Relaxed crystal structures

KAl2SbO6 (I4/mmm), relaxed in r2SCAN:
{"group": "I4/mmm", "cell": {"a": 7.456, "c": 7.234}, "sites": [["K", "4c", 0, 0.5, 0], ["Al", "8f", 0.25, 0.25, 0.25], ["Sb", "2a", 0, 0, 0], ["Sb", "2b", 0, 0, 0.5], ["O", "8h", 0.1877, 0.1877, 0], ["O", "16n", 0, 0.2289, 0.309]]}

KAl2SbO6 (Cmcm), relaxed in r2SCAN:
{"group": "Cmcm", "cell": {"a": 8.744, "b": 5.056, "c": 12.973}, "sites": [["Sb", "4a", 0, 0, 0], ["Al", "8e", 0.3327, 0, 0], ["K", "4c", 0, 0.6399, 0.25], ["O", "8f", 0, 0.3426, 0.0756], ["O", "16h", 0.1701, 0.8279, 0.0758]]}

KAl2SbO6 (P2/m), relaxed in r2SCAN:
{"group": "P2/m", "cell": {"a": 9.671, "b": 8.753, "c": 9.553, "beta": 96.87}, "sites": [["Sb", "1e", 0.5, 0.5, 0], ["Al", "2j", 0.5, 0.1667, 0], ["Sb", "2m", 0.7695, 0, 0.0041], ["Al", "4o", 0.7685, 0.3339, -0.0047], ["Sb", "1c", 0, 0, 0.5], ["Al", "2k", 0, 0.3339, 0.5], ["Sb", "2n", 0.9716, 0.5, 0.7665], ["Al", "4o", 0.9729, 0.1672, 0.7676], ["O", "2n", 0.1705, 0.5, 0.1033], ["O", "4o", 0.1705, 0.17, 0.1125], ["O", "2m", 0.4284, 0, 0.1014], ["O", "4o", 0.4282, 0.3295, 0.1084], ["O", "2n", 0.6912, 0.5, 0.0995], ["O", "4o", 0.6832, 0.1719, 0.0968], ["O", "2m", 0.9344, 0, 0.1409], ["O", "4o", 0.9243, 0.3272, 0.1367], ["O", "2n", 0.9055, 0.5, 0.3947], ["O", "4o", 0.9055, 0.1702, 0.3918], ["O", "2m", 0.8853, 0, 0.6578], ["O", "4o", 0.8842, 0.3287, 0.6502], ["K", "4o", 0.6819, 0.3149, 0.3242], ["K", "2m", 0.6379, 0, 0.6618]]}

KAl2SbO6 (Cm), relaxed in r2SCAN:
{"group": "Cm", "cell": {"a": 13.735, "b": 8.812, "c": 9.688, "beta": 88.65}, "sites": [["Sb", "2a", 0, 0, 0], ["Al", "4b", 0.001, 0.3346, -0.0002], ["Sb", "2a", 0.0119, 0.5, 0.2655], ["Al", "4b", 0.0116, 0.1669, 0.2651], ["Sb", "2a", -0.0076, 0.5, 0.7321], ["Al", "4b", -0.0095, 0.1661, 0.7321], ["Sb", "2a", 0.1558, 0, 0.5051], ["Al", "4b", 0.158, 0.3347, 0.5094], ["Sb", "2a", 0.8461, 0, 0.4884], ["Al", "4b", 0.8445, 0.334, 0.4889], ["O", "2a", 0.0708, 0.5, 0.9069], ["O", "4b", 0.0713, 0.1694, 0.9033], ["O", "2a", 0.9319, 0.5, 0.0894], ["O", "4b", 0.9323, 0.171, 0.0928], ["O", "2a", 0.0804, 0, 0.1674], ["O", "4b", 0.077, 0.33, 0.162], ["O", "2a", 0.922, 0, 0.8298], ["O", "4b", 0.9238, 0.3309, 0.8361], ["O", "2a", 0.1035, 0.5, 0.4163], ["O", "4b", 0.1033, 0.1743, 0.404], ["O", "2a", 0.8966, 0.5, 0.5865], ["O", "4b", 0.8993, 0.1728, 0.5946], ["O", "2a", 0.0578, 0, 0.656], ["O", "4b", 0.0644, 0.3266, 0.6537], ["O", "2a", 0.9469, 0, 0.3433], ["O", "4b", 0.9383, 0.3273, 0.3456], ["O", "2a", 0.2797, 0, 0.3941], ["O", "4b", 0.2765, 0.3306, 0.4019], ["O", "2a", 0.7227, 0, 0.605], ["O", "4b", 0.7254, 0.3328, 0.6015], ["K", "4b", 0.2586, 0.1996, 0.1752], ["K", "4b", 0.7435, 0.1668, 0.8258], ["K", "2a", 0.7437, 0.5, 0.8255]]}

KAl2SbO6 (C2/m), relaxed in r2SCAN:
{"group": "C2/m", "cell": {"a": 13.617, "b": 8.839, "c": 14.175, "beta": 121.29}, "sites": [["Sb", "4i", 0.7979, 0, 0.6021], ["Al", "8j", 0.7985, 0.3331, 0.6039], ["Sb", "4i", 0.9094, 0.5, 0.8158], ["Al", "8j", 0.911, 0.1663, 0.8151], ["Sb", "4i", 0.1612, 0, 0.0105], ["Al", "8j", 0.1637, 0.3336, 0.0122], ["O", "4i", 0.8443, 0.5, 0.5452], ["O", "8j", 0.8401, 0.1703, 0.5378], ["O", "4i", 0.7587, 0.5, 0.6686], ["O", "8j", 0.76, 0.1693, 0.671], ["O", "4i", 0.9457, 0, 0.7446], ["O", "8j", 0.9409, 0.3305, 0.7401], ["O", "4i", 0.0666, 0.5, 0.9401], ["O", "8j", 0.0603, 0.1732, 0.9327], ["O", "4i", 0.8677, 0, 0.8678], ["O", "8j", 0.8627, 0.3268, 0.8708], ["O", "4i", 0.2281, 0, 0.9142], ["O", "8j", 0.226, 0.3317, 0.917], ["K", "4i", 0.1035, 0.5, 0.7166], ["K", "8j", 0.1109, 0.168, 0.7248]]}

KAl2SbO6 (P1), relaxed in r2SCAN:
{"group": "P1", "cell": {"a": 8.159, "b": 8.808, "c": 9.697, "alpha": 90.02, "beta": 89.22, "gamma": 57.34}, "sites": [["Sb", "1a", 0, 0, 0], ["Sb", "1a", 0.0142, 0.4929, 0.266], ["Sb", "1a", 0.9843, 0.5077, 0.7322], ["Sb", "1a", 0.3096, 0.8448, 0.5072], ["Sb", "1a", 0.6904, 0.1551, 0.4916], ["Al", "1a", -0.0021, 0.3358, 0.0006], ["Al", "1a", -0.0013, 0.6666, 0.0001], ["Al", "1a", 0.0194, 0.1574, 0.2657], ["Al", "1a", 0.0227, 0.8223, 0.266], ["Al", "1a", 0.9805, 0.1764, 0.7326], ["Al", "1a", 0.9802, 0.8436, 0.733], ["Al", "1a", 0.3132, 0.178, 0.5085], ["Al", "1a", 0.3131, 0.51, 0.5099], ["Al", "1a", 0.6849, 0.4919, 0.4856], ["Al", "1a", 0.686, 0.8229, 0.4892], ["O", "1a", 0.1416, 0.4295, 0.9084], ["O", "1a", 0.1422, 0.0983, 0.905], ["O", "1a", 0.1393, 0.7605, 0.9043], ["O", "1a", 0.862, 0.5697, 0.0876], ["O", "1a", 0.8617, 0.2398, 0.0918], ["O", "1a", 0.8571, 0.902, 0.0913], ["O", "1a", 0.1537, 0.9236, 0.1702], ["O", "1a", 0.1528, 0.2553, 0.1632], ["O", "1a", 0.1483, 0.5959, 0.1639], ["O", "1a", 0.8421, 0.0795, 0.8296], ["O", "1a", 0.8482, 0.4067, 0.8353], ["O", "1a", 0.8462, 0.7455, 0.8355], ["O", "1a", 0.2063, 0.3979, 0.4136], ["O", "1a", 0.203, 0.0716, 0.405], ["O", "1a", 0.1978, 0.7275, 0.409], ["O", "1a", 0.7931, 0.6034, 0.5862], ["O", "1a", 0.7975, 0.2748, 0.5947], ["O", "1a", 0.7968, 0.9282, 0.5947], ["O", "1a", 0.1148, 0.9429, 0.658], ["O", "1a", 0.1285, 0.2626, 0.6538], ["O", "1a", 0.1283, 0.6091, 0.655], ["O", "1a", 0.8846, 0.0582, 0.3416], ["O", "1a", 0.8758, 0.3887, 0.3471], ["O", "1a", 0.8708, 0.7378, 0.3452], ["O", "1a", 0.5567, 0.7219, 0.3983], ["O", "1a", 0.549, 0.0579, 0.3985], ["O", "1a", 0.5492, 0.3949, 0.4026], ["O", "1a", 0.4434, 0.2778, 0.6051], ["O", "1a", 0.4495, 0.6077, 0.6028], ["O", "1a", 0.4495, 0.9442, 0.6017], ["K", "1a", 0.4864, 0.4265, 0.8252], ["K", "1a", 0.4846, 0.0893, 0.8237], ["K", "1a", 0.4901, 0.7535, 0.83], ["K", "1a", 0.5139, 0.8909, 0.176], ["K", "1a", 0.5104, 0.289, 0.1721]]}

KAl2SbO6 (C2/m), relaxed in r2SCAN:
{"group": "C2/m", "cell": {"a": 9.84, "b": 16.992, "c": 10.999, "beta": 90.73}, "sites": [["Sb", "4i", -0.0006, 0, 0.1932], ["Sb", "8j", -0.0016, 0.33, 0.1993], ["Sb", "2b", 0, 0.5, 0], ["Al", "4g", 0, 0.1694, 0], ["Al", "4e", 0.25, 0.25, 0], ["Al", "8j", 0.24, 0.0851, 0.0037], ["Al", "4i", 0.3314, 0, 0.2599], ["Al", "8j", 0.3335, 0.3349, 0.2519], ["K", "2c", 0, 0, 0.5], ["K", "4i", 0.6613, 0, 0.3327], ["K", "8j", 0.6712, 0.3291, 0.3281], ["O", "4i", 0.3258, 0, 0.0925], ["O", "8j", 0.3355, 0.3331, 0.0869], ["O", "4i", 0.8292, 0, 0.0903], ["O", "8j", 0.8277, 0.3338, 0.0947], ["O", "8j", 0.0844, 0.0876, 0.0973], ["O", "8j", 0.0874, 0.2476, 0.0952], ["O", "8j", 0.0933, 0.4189, 0.0954], ["O", "4i", 0.1625, 0, 0.303], ["O", "8j", 0.1651, 0.3348, 0.2966], ["O", "8j", 0.918, 0.0803, 0.2999], ["O", "8j", 0.9188, 0.249, 0.3], ["O", "8j", 0.9202, 0.4154, 0.296]]}

KAl2SbO6 (C2/m), no spin, relaxed in r2SCAN:
{"group": "C2/m", "cell": {"a": 10.074, "b": 17.306, "c": 12.163, "beta": 73.44}, "sites": [["Sb", "4i", 0.6013, 0, 0.2139], ["Sb", "8j", 0.5951, 0.3329, 0.21], ["Sb", "2b", 0, 0.5, 0], ["Al", "4g", 0, 0.1691, 0], ["Al", "4e", 0.25, 0.25, 0], ["Al", "8j", 0.2387, 0.0864, -0.0011], ["Al", "4i", 0.2491, 0, 0.2513], ["Al", "8j", 0.2514, 0.3327, 0.2473], ["K", "2d", 0, 0.5, 0.5], ["K", "4i", 0.9153, 0, 0.2763], ["K", "8j", 0.9012, 0.3292, 0.2804], ["O", "4i", 0.3005, 0, 0.0933], ["O", "8j", 0.3024, 0.3339, 0.0933], ["O", "4i", 0.7816, 0, 0.091], ["O", "8j", 0.7821, 0.3347, 0.0885], ["O", "8j", 0.0592, 0.0931, 0.0908], ["O", "8j", 0.0632, 0.2409, 0.0902], ["O", "8j", 0.0642, 0.4237, 0.0943], ["O", "4i", 0.4037, 0, 0.295], ["O", "8j", 0.3999, 0.3341, 0.2944], ["O", "8j", 0.1529, 0.0836, 0.2934], ["O", "8j", 0.1501, 0.2507, 0.2936], ["O", "8j", 0.1495, 0.4166, 0.3004]]}

KAl2SbO6 (C2/m), relaxed in r2SCAN:
{"group": "C2/m", "cell": {"a": 9.845, "b": 5.67, "c": 30.947, "beta": 84.33}, "sites": [["Sb", "2b", 0, 0.5, 0], ["Al", "4e", 0.25, 0.25, 0], ["O", "4i", 0.3154, 0, 0.0333], ["O", "4i", 0.8188, 0, 0.0322], ["O", "8j", 0.078, 0.2562, 0.0346], ["Sb", "4i", 0.9644, 0, 0.0741], ["Al", "4i", 0.2912, 0, 0.0957], ["O", "4i", 0.1177, 0, 0.1073], ["O", "8j", 0.8754, 0.2474, 0.1073], ["K", "4i", 0.609, 0, 0.1454], ["Al", "4i", 0.0553, 0, 0.3216], ["Al", "8j", 0.8054, 0.2499, 0.3216], ["O", "4i", 0.8789, 0, 0.3529], ["O", "4i", 0.2317, 0, 0.2902], ["O", "4i", 0.3713, 0, 0.3553], ["O", "4i", 0.7395, 0, 0.2878], ["O", "8j", 0.6316, 0.2603, 0.3553], ["O", "8j", 0.479, 0.2605, 0.2879], ["Sb", "4i", 0.5342, 0, 0.3896], ["Sb", "4i", 0.5764, 0, 0.2538], ["Al", "4i", 0.8606, 0, 0.4115], ["Al", "4i", 0.25, 0, 0.2316], ["O", "4i", 0.6853, 0, 0.4282], ["O", "4i", 0.4254, 0, 0.215], ["O", "8j", 0.4406, 0.2448, 0.4283], ["O", "8j", 0.6698, 0.2445, 0.2149], ["K", "4i", 0.1881, 0, 0.4305], ["K", "4i", 0.9232, 0, 0.2104], ["K", "2d", 0, 0.5, 0.5]]}

KAl2SbO6 (Cm), relaxed in r2SCAN+rVV10:
{"group": "Cm", "cell": {"a": 13.663, "b": 8.799, "c": 9.66, "beta": 88.87}, "sites": [["Sb", "2a", 0, 0, 0], ["Al", "4b", 0.0009, 0.3346, -0.0003], ["Sb", "2a", 0.0116, 0.5, 0.2654], ["Al", "4b", 0.0113, 0.167, 0.2649], ["Sb", "2a", -0.0074, 0.5, 0.7321], ["Al", "4b", -0.0093, 0.1662, 0.7323], ["Sb", "2a", 0.1557, 0, 0.5055], ["Al", "4b", 0.158, 0.3346, 0.51], ["Sb", "2a", 0.8461, 0, 0.4879], ["Al", "4b", 0.8445, 0.3338, 0.4884], ["O", "2a", 0.0713, 0.5, 0.9075], ["O", "4b", 0.0718, 0.1695, 0.9037], ["O", "2a", 0.931, 0.5, 0.0888], ["O", "4b", 0.9316, 0.171, 0.0924], ["O", "2a", 0.0811, 0, 0.1677], ["O", "4b", 0.0773, 0.33, 0.1621], ["O", "2a", 0.9214, 0, 0.8295], ["O", "4b", 0.9233, 0.3309, 0.8359], ["O", "2a", 0.1028, 0.5, 0.4175], ["O", "4b", 0.1026, 0.1746, 0.4047], ["O", "2a", 0.8972, 0.5, 0.5854], ["O", "4b", 0.8999, 0.173, 0.5938], ["O", "2a", 0.0583, 0, 0.657], ["O", "4b", 0.065, 0.3264, 0.6547], ["O", "2a", 0.9465, 0, 0.3423], ["O", "4b", 0.9376, 0.3272, 0.3446], ["O", "2a", 0.2791, 0, 0.3932], ["O", "4b", 0.2758, 0.3307, 0.4011], ["O", "2a", 0.7232, 0, 0.6059], ["O", "4b", 0.726, 0.3329, 0.6022], ["K", "4b", 0.2583, 0.1984, 0.1741], ["K", "4b", 0.7438, 0.1668, 0.8273], ["K", "2a", 0.744, 0.5, 0.8269]]}

KAl2SbO6 (C2/m), relaxed in r2SCAN+rVV10:
{"group": "C2/m", "cell": {"a": 9.821, "b": 16.955, "c": 10.726, "beta": 90.75}, "sites": [["Sb", "4i", -0.0006, 0, 0.1961], ["Sb", "8j", -0.0014, 0.33, 0.2048], ["Sb", "2b", 0, 0.5, 0], ["Al", "4g", 0, 0.1696, 0], ["Al", "4e", 0.25, 0.25, 0], ["Al", "8j", 0.2404, 0.0853, 0.0038], ["Al", "4i", 0.3318, 0, 0.266], ["Al", "8j", 0.3333, 0.3346, 0.2578], ["K", "2c", 0, 0, 0.5], ["K", "4i", 0.6614, 0, 0.3436], ["K", "8j", 0.6713, 0.3291, 0.3395], ["O", "4i", 0.3262, 0, 0.0949], ["O", "8j", 0.3353, 0.3328, 0.089], ["O", "4i", 0.8287, 0, 0.0919], ["O", "8j", 0.8279, 0.3338, 0.0974], ["O", "8j", 0.0846, 0.0879, 0.0992], ["O", "8j", 0.0875, 0.2477, 0.0978], ["O", "8j", 0.0934, 0.4189, 0.0981], ["O", "4i", 0.1627, 0, 0.3087], ["O", "8j", 0.1652, 0.3347, 0.305], ["O", "8j", 0.9179, 0.0804, 0.3055], ["O", "8j", 0.9188, 0.2491, 0.3084], ["O", "8j", 0.9205, 0.4154, 0.3042]]}

KAl2SbO6 (Pna21), relaxed in r2SCAN:
{"group": "Pna2_1", "cell": {"a": 9.846, "b": 5.744, "c": 17.971}, "sites": [["K", "4a", 0.001, 0.0036, 0], ["K", "4a", 0.1704, 0.515, 0.1235], ["Al", "4a", 0.0812, 0.7469, 0.3086], ["Al", "4a", 0.1681, 0.4968, 0.5203], ["Al", "4a", 0.1709, 0.0269, 0.8092], ["Al", "4a", 0.1731, 0.4945, 0.7121], ["Sb", "4a", 0.0808, 0.2492, 0.3089], ["Sb", "4a", 0.1655, 0.4947, 0.9347], ["O", "4a", 0.0007, 0.498, 0.7475], ["O", "4a", 0.0054, 0.5041, 0.9971], ["O", "4a", 0.0064, 0.0122, 0.7577], ["O", "4a", 0.0822, 0.2533, 0.8679], ["O", "4a", 0.0885, 0.7634, 0.8693], ["O", "4a", 0.1599, 0.9929, 0.3701], ["O", "4a", 0.1662, 0.5084, 0.3604], ["O", "4a", 0.1724, 0.4917, 0.6175], ["O", "4a", 0.2426, 0.75, 0.2508], ["O", "4a", 0.2471, 0.2568, 0.9968], ["O", "4a", 0.2488, 0.2581, 0.248], ["O", "4a", 0.2489, 0.7373, 0.9945]]}

KAl2TaO6 (Pna21), no spin, relaxed in r2SCAN:
{"group": "Pna2_1", "cell": {"a": 9.864, "b": 5.744, "c": 18.095}, "sites": [["K", "4a", -0.0005, 0.0005, 0], ["K", "4a", 0.1702, 0.5135, 0.1335], ["Al", "4a", 0.0813, 0.747, 0.3138], ["Al", "4a", 0.1697, 0.4938, 0.5299], ["Al", "4a", 0.1687, 0.0242, 0.8145], ["Al", "4a", 0.1711, 0.4929, 0.72], ["Ta", "4a", 0.0816, 0.2466, 0.316], ["Ta", "4a", 0.1637, 0.4896, 0.9435], ["O", "4a", 0, 0.4982, 0.754], ["O", "4a", 0.0017, 0.5017, 1.0009], ["O", "4a", 0.0051, 0.0122, 0.7623], ["O", "4a", 0.0811, 0.2537, 0.8731], ["O", "4a", 0.0873, 0.7596, 0.8745], ["O", "4a", 0.1625, 0.9944, 0.3754], ["O", "4a", 0.1677, 0.5083, 0.3655], ["O", "4a", 0.1714, 0.4896, 0.6254], ["O", "4a", 0.2429, 0.7478, 0.257], ["O", "4a", 0.2455, 0.2513, 1.0018], ["O", "4a", 0.2506, 0.2554, 0.2543], ["O", "4a", 0.2483, 0.7378, 0.9998]]}

KAl2TaO6 (C2/m), no spin, relaxed in r2SCAN:
{"group": "C2/m", "cell": {"a": 9.855, "b": 17.05, "c": 10.984, "beta": 90.95}, "sites": [["Ta", "4i", 0.0005, 0, 0.194], ["Ta", "8j", -0.001, 0.3285, 0.2043], ["Ta", "2b", 0, 0.5, 0], ["Al", "4g", 0, 0.1696, 0], ["Al", "4e", 0.25, 0.25, 0], ["Al", "8j", 0.242, 0.0856, 0.0034], ["Al", "4i", 0.3321, 0, 0.2618], ["Al", "8j", 0.3342, 0.3359, 0.2537], ["K", "2c", 0, 0, 0.5], ["K", "4i", 0.6627, 0, 0.3257], ["K", "8j", 0.6726, 0.3312, 0.324], ["O", "4i", 0.3269, 0, 0.0954], ["O", "8j", 0.3361, 0.3331, 0.0895], ["O", "4i", 0.8312, 0, 0.09], ["O", "8j", 0.8293, 0.3336, 0.0942], ["O", "8j", 0.0842, 0.0867, 0.0962], ["O", "8j", 0.0871, 0.2483, 0.0949], ["O", "8j", 0.0929, 0.4184, 0.0947], ["O", "4i", 0.164, 0, 0.3047], ["O", "8j", 0.1668, 0.3338, 0.2984], ["O", "8j", 0.9193, 0.0803, 0.3008], ["O", "8j", 0.9203, 0.2484, 0.3004], ["O", "8j", 0.9211, 0.4153, 0.2959]]}
